Relaxed surfaces of ZrAuZn4 (P6/mmm)

Miller indices refer to the conventional cell with roughly a = 4.3 Å, c = 6.1 Å. A slab's termination, or an adsorbate's site, needn't be the most stable one. Unless it was free, the lattice is the bulk crystal's, which may come from another functional.

A (0001) slab (4 Au, 16 Zn and 4 Zr atoms), relaxed in RPBE:
24
Lattice="4.4004 0 0 0 7.6217 0 0 0 27.1704" pbc="T T F"
Au 0 0 7.846
Zn 2.2 1.324 9.054
Zn 0 2.581 9.059
Zn 0 5.041 9.059
Zn 2.2 6.298 9.054
Zr 2.2 3.811 10.474
Zr 0 0 10.554
Zn 2.2 1.277 12.129
Zn 0 2.548 12.077
Zn 0 5.074 12.077
Zn 2.2 6.345 12.129
Au 0 0 13.596
Au 2.2 3.811 13.574
Zn 0 2.534 15.042
Zn 0 5.088 15.042
Zn 2.2 1.263 15.094
Zn 2.2 6.359 15.094
Zr 2.2 3.811 16.617
Zr 0 0 16.696
Zn 2.2 1.23 18.111
Zn 0 2.487 18.116
Zn 0 5.134 18.116
Zn 2.2 6.392 18.111
Au 2.2 3.811 19.325

A (0001) slab with O added as an adsorbate (8 Au, 1 O, 32 Zn and 8 Zr atoms), relaxed in RPBE with the first 34 atoms held:
49
Lattice="4.4004 7.6217 0 -4.4004 7.6217 0 0 0 27.1704" pbc="T T F"
Au 0 0 6.596
Au 0 7.622 6.596
Zn 0 2.581 7.809
Zn 0 5.041 7.809
Zn -2.2 6.298 7.804
Zn 2.2 6.298 7.804
Zn -2.2 8.945 7.804
Zn 2.2 8.945 7.804
Zn 0 10.203 7.809
Zn 0 12.663 7.809
Zr -2.2 3.811 9.224
Zr 2.2 3.811 9.224
Zr 0 0 9.304
Zr 0 7.622 9.304
Zn 0 2.548 10.827
Zn 0 5.074 10.827
Zn 0 10.17 10.827
Zn 0 12.695 10.827
Zn -2.2 6.345 10.879
Zn 2.2 6.345 10.879
Zn -2.2 8.899 10.879
Zn 2.2 8.899 10.879
Au 0 0 12.346
Au -2.2 3.811 12.324
Au 2.2 3.811 12.324
Au 0 7.622 12.346
Zn 0 2.534 13.792
Zn 0 5.088 13.792
Zn -2.2 6.359 13.844
Zn 2.2 6.359 13.844
Zn -2.2 8.884 13.844
Zn 2.2 8.884 13.844
Zn 0 10.155 13.792
Zn 0 12.71 13.792
Zr 2.188 3.845 15.325
Zr 0.027 7.626 15.449
Zr 2.218 11.387 15.37
Zr 0.011 0.097 15.572
Zn -2.106 6.296 16.718
Zn 2.229 6.403 16.812
Zn -0.034 10.203 16.761
Zn 0.021 12.763 16.759
Zn 0.071 5.189 16.93
Zn -0.041 2.69 17.037
Zn 2.058 8.885 16.956
Zn -1.978 8.767 17.156
O 0.446 0.79 17.403
Au -2.147 11.441 18.043
Au 2.125 11.435 18.099

A (0001) slab with O added as an adsorbate (8 Au, 1 O, 32 Zn and 8 Zr atoms), relaxed in RPBE with the first 34 atoms held:
49
Lattice="4.4004 7.6217 0 -4.4004 7.6217 0 0 0 27.1704" pbc="T T F"
Au 0 0 6.596
Au 0 7.622 6.596
Zn 0 2.581 7.809
Zn 0 5.041 7.809
Zn -2.2 6.298 7.804
Zn 2.2 6.298 7.804
Zn -2.2 8.945 7.804
Zn 2.2 8.945 7.804
Zn 0 10.203 7.809
Zn 0 12.663 7.809
Zr -2.2 3.811 9.224
Zr 2.2 3.811 9.224
Zr 0 0 9.304
Zr 0 7.622 9.304
Zn 0 2.548 10.827
Zn 0 5.074 10.827
Zn 0 10.17 10.827
Zn 0 12.695 10.827
Zn -2.2 6.345 10.879
Zn 2.2 6.345 10.879
Zn -2.2 8.899 10.879
Zn 2.2 8.899 10.879
Au 0 0 12.346
Au -2.2 3.811 12.324
Au 2.2 3.811 12.324
Au 0 7.622 12.346
Zn 0 2.534 13.792
Zn 0 5.088 13.792
Zn -2.2 6.359 13.844
Zn 2.2 6.359 13.844
Zn -2.2 8.884 13.844
Zn 2.2 8.884 13.844
Zn 0 10.155 13.792
Zn 0 12.71 13.792
Zr -2.139 11.454 15.341
Zr 2.139 11.454 15.341
Zr 0 0.002 15.536
Zr 0 7.66 15.478
Zn 0 2.74 16.847
Zn -2.16 6.349 16.782
Zn 2.16 6.349 16.782
Zn 0 5.197 16.867
Zn 0 10.182 16.903
Zn 0 12.766 16.883
Zn -2.109 8.831 17.026
Zn 2.109 8.831 17.026
O 0 0.843 17.355
Au -2.178 11.411 18.067
Au 2.178 11.411 18.067

A (0001) slab with O added as an adsorbate (8 Au, 1 O, 32 Zn and 8 Zr atoms), relaxed in RPBE with the first 34 atoms held:
49
Lattice="4.4004 7.6217 0 -4.4004 7.6217 0 0 0 27.1704" pbc="T T F"
Au 0 0 6.596
Au 0 7.622 6.596
Zn 0 2.581 7.809
Zn 0 5.041 7.809
Zn -2.2 6.298 7.804
Zn 2.2 6.298 7.804
Zn -2.2 8.945 7.804
Zn 2.2 8.945 7.804
Zn 0 10.203 7.809
Zn 0 12.663 7.809
Zr -2.2 3.811 9.224
Zr 2.2 3.811 9.224
Zr 0 0 9.304
Zr 0 7.622 9.304
Zn 0 2.548 10.827
Zn 0 5.074 10.827
Zn 0 10.17 10.827
Zn 0 12.695 10.827
Zn -2.2 6.345 10.879
Zn 2.2 6.345 10.879
Zn -2.2 8.899 10.879
Zn 2.2 8.899 10.879
Au 0 0 12.346
Au -2.2 3.811 12.324
Au 2.2 3.811 12.324
Au 0 7.622 12.346
Zn 0 2.534 13.792
Zn 0 5.088 13.792
Zn -2.2 6.359 13.844
Zn 2.2 6.359 13.844
Zn -2.2 8.884 13.844
Zn 2.2 8.884 13.844
Zn 0 10.155 13.792
Zn 0 12.71 13.792
Zr -2.2 3.811 15.379
Zr 2.2 3.811 15.379
Zr 0 0 15.482
Zr 0 7.622 15.462
Zn -2.125 6.363 16.85
Zn 2.125 6.363 16.85
Zn -2.125 8.88 16.85
Zn 2.125 8.88 16.85
Zn 0 2.584 16.857
Zn 0 12.66 16.857
Zn 0 5.134 16.953
Zn 0 10.11 16.953
O 0 0 17.411
Au -2.2 3.811 18.089
Au 2.2 3.811 18.089

A (0001) slab (8 Au, 32 Zn and 8 Zr atoms), relaxed in RPBE with the first 34 atoms held:
48
Lattice="4.4004 7.6217 0 -4.4004 7.6217 0 0 0 27.1704" pbc="T T F"
Au 0 0 6.596
Au 0 7.622 6.596
Zn 0 2.581 7.809
Zn 0 5.041 7.809
Zn -2.2 6.298 7.804
Zn 2.2 6.298 7.804
Zn -2.2 8.945 7.804
Zn 2.2 8.945 7.804
Zn 0 10.203 7.809
Zn 0 12.663 7.809
Zr -2.2 3.811 9.224
Zr 2.2 3.811 9.224
Zr 0 0 9.304
Zr 0 7.622 9.304
Zn 0 2.548 10.827
Zn 0 5.074 10.827
Zn 0 10.17 10.827
Zn 0 12.695 10.827
Zn -2.2 6.345 10.879
Zn 2.2 6.345 10.879
Zn -2.2 8.899 10.879
Zn 2.2 8.899 10.879
Au 0 0 12.346
Au -2.2 3.811 12.324
Au 2.2 3.811 12.324
Au 0 7.622 12.346
Zn 0 2.534 13.792
Zn 0 5.088 13.792
Zn -2.2 6.359 13.844
Zn 2.2 6.359 13.844
Zn -2.2 8.884 13.844
Zn 2.2 8.884 13.844
Zn 0 10.155 13.792
Zn 0 12.71 13.792
Zr 0 0 15.449
Zr -2.2 3.812 15.368
Zr 2.2 3.811 15.368
Zr 0 7.622 15.449
Zn 0.001 2.49 16.866
Zn 0 5.132 16.867
Zn -2.199 6.391 16.86
Zn 2.2 6.391 16.861
Zn -2.2 8.853 16.861
Zn 2.201 8.852 16.861
Zn 0 10.11 16.87
Zn 0.001 12.756 16.869
Au -2.196 11.435 18.076
Au 2.198 11.431 18.076

A (0001) slab with CO added as an adsorbate (8 Au, 1 C, 1 O, 32 Zn and 8 Zr atoms), relaxed in RPBE with the first 34 atoms held:
50
Lattice="4.4004 7.6217 0 -4.4004 7.6217 0 0 0 27.1704" pbc="T T F"
Au 0 0 6.596
Au 0 7.622 6.596
Zn 0 2.581 7.809
Zn 0 5.041 7.809
Zn -2.2 6.298 7.804
Zn 2.2 6.298 7.804
Zn -2.2 8.945 7.804
Zn 2.2 8.945 7.804
Zn 0 10.203 7.809
Zn 0 12.663 7.809
Zr -2.2 3.811 9.224
Zr 2.2 3.811 9.224
Zr 0 0 9.304
Zr 0 7.622 9.304
Zn 0 2.548 10.827
Zn 0 5.074 10.827
Zn 0 10.17 10.827
Zn 0 12.695 10.827
Zn -2.2 6.345 10.879
Zn 2.2 6.345 10.879
Zn -2.2 8.899 10.879
Zn 2.2 8.899 10.879
Au 0 0 12.346
Au -2.2 3.811 12.324
Au 2.2 3.811 12.324
Au 0 7.622 12.346
Zn 0 2.534 13.792
Zn 0 5.088 13.792
Zn -2.2 6.359 13.844
Zn 2.2 6.359 13.844
Zn -2.2 8.884 13.844
Zn 2.2 8.884 13.844
Zn 0 10.155 13.792
Zn 0 12.71 13.792
Zr -0.001 0 15.441
Zr -2.201 3.811 15.361
Zr 2.199 3.811 15.371
Zr -0.001 7.621 15.441
Zn 0.017 2.503 16.856
Zn 0.017 5.119 16.856
Zn -2.2 6.391 16.857
Zn 2.198 6.373 16.854
Zn -2.202 8.87 16.854
Zn 2.2 8.852 16.856
Zn -0.02 10.123 16.858
Zn -0.02 12.743 16.858
Au 2.195 11.432 18.065
Au 2.198 3.811 18.187
C -2.179 11.431 20.191
O -2.158 11.427 21.344

A (0001) slab with CO added as an adsorbate (8 Au, 1 C, 1 O, 32 Zn and 8 Zr atoms), relaxed in RPBE with the first 34 atoms held:
50
Lattice="4.4004 7.6217 0 -4.4004 7.6217 0 0 0 27.1704" pbc="T T F"
Au 0 0 6.596
Au 0 7.622 6.596
Zn 0 2.581 7.809
Zn 0 5.041 7.809
Zn -2.2 6.298 7.804
Zn 2.2 6.298 7.804
Zn -2.2 8.945 7.804
Zn 2.2 8.945 7.804
Zn 0 10.203 7.809
Zn 0 12.663 7.809
Zr -2.2 3.811 9.224
Zr 2.2 3.811 9.224
Zr 0 0 9.304
Zr 0 7.622 9.304
Zn 0 2.548 10.827
Zn 0 5.074 10.827
Zn 0 10.17 10.827
Zn 0 12.695 10.827
Zn -2.2 6.345 10.879
Zn 2.2 6.345 10.879
Zn -2.2 8.899 10.879
Zn 2.2 8.899 10.879
Au 0 0 12.346
Au -2.2 3.811 12.324
Au 2.2 3.811 12.324
Au 0 7.622 12.346
Zn 0 2.534 13.792
Zn 0 5.088 13.792
Zn -2.2 6.359 13.844
Zn 2.2 6.359 13.844
Zn -2.2 8.884 13.844
Zn 2.2 8.884 13.844
Zn 0 10.155 13.792
Zn 0 12.71 13.792
Zr -2.2 3.811 15.374
Zr 2.2 3.811 15.374
Zr 0 7.622 15.447
Zr 0 0.001 15.592
Zn 0 2.561 16.809
Zn -2.155 6.367 16.802
Zn 2.155 6.367 16.802
Zn -2.154 8.877 16.804
Zn 2.154 8.877 16.804
Zn 0 12.684 16.807
Zn 0 5.14 16.947
Zn 0 10.105 16.948
C 0 0.001 17.802
Au -2.199 3.813 18.089
Au 2.199 3.813 18.089
O 0 0.002 18.992
